Relaxed crystal structures

MgZnTeS (P3m1), relaxed in r2SCAN:
{"group": "P3m1", "cell": {"a": 4.192, "c": 6.774}, "sites": [["Mg", "1a", 0, 0, 0], ["Zn", "1b", "1/3", "2/3", 0.4362], ["Te", "1a", 0, 0, 0.5815], ["S", "1b", "1/3", "2/3", 0.0901]]}

CaZnSeS (P3m1), relaxed in r2SCAN:
{"group": "P3m1", "cell": {"a": 4.243, "c": 6.905}, "sites": [["Ca", "1a", 0, 0, 0], ["Zn", "1b", "1/3", "2/3", 0.4755], ["Se", "1a", 0, 0, 0.5827], ["S", "1b", "1/3", "2/3", 0.1398]]}

CaZnTeS (P3m1), relaxed in r2SCAN:
{"group": "P3m1", "cell": {"a": 4.552, "c": 6.637}, "sites": [["Ca", "1a", 0, 0, 0], ["Zn", "1b", "1/3", "2/3", 0.3969], ["Te", "1a", 0, 0, 0.517], ["S", "1b", "1/3", "2/3", 0.0466]]}

CaZnTeS (R3m), relaxed in r2SCAN:
{"group": "R3m", "cell": {"a": 4.417, "c": 21.471}, "sites": [["Ca", "3a", 0, 0, 0], ["Zn", "3a", 0, 0, 0.4803], ["Te", "3a", 0, 0, 0.8547], ["S", "3a", 0, 0, 0.3712]]}

CaCdSeS (P3m1), relaxed in r2SCAN:
{"group": "P3m1", "cell": {"a": 4.648, "c": 6.069}, "sites": [["Ca", "1a", 0, 0, 0], ["Cd", "1b", "1/3", "2/3", 0.4389], ["Se", "1a", 0, 0, 0.5113], ["S", "1b", "1/3", "2/3", 0.0113]]}

MgZnTeSe (P3m1), relaxed in r2SCAN:
{"group": "P3m1", "cell": {"a": 4.279, "c": 6.975}, "sites": [["Mg", "1a", 0, 0, 0], ["Zn", "1b", "1/3", "2/3", 0.4621], ["Te", "1a", 0, 0, 0.595], ["Se", "1b", "1/3", "2/3", 0.1081]]}
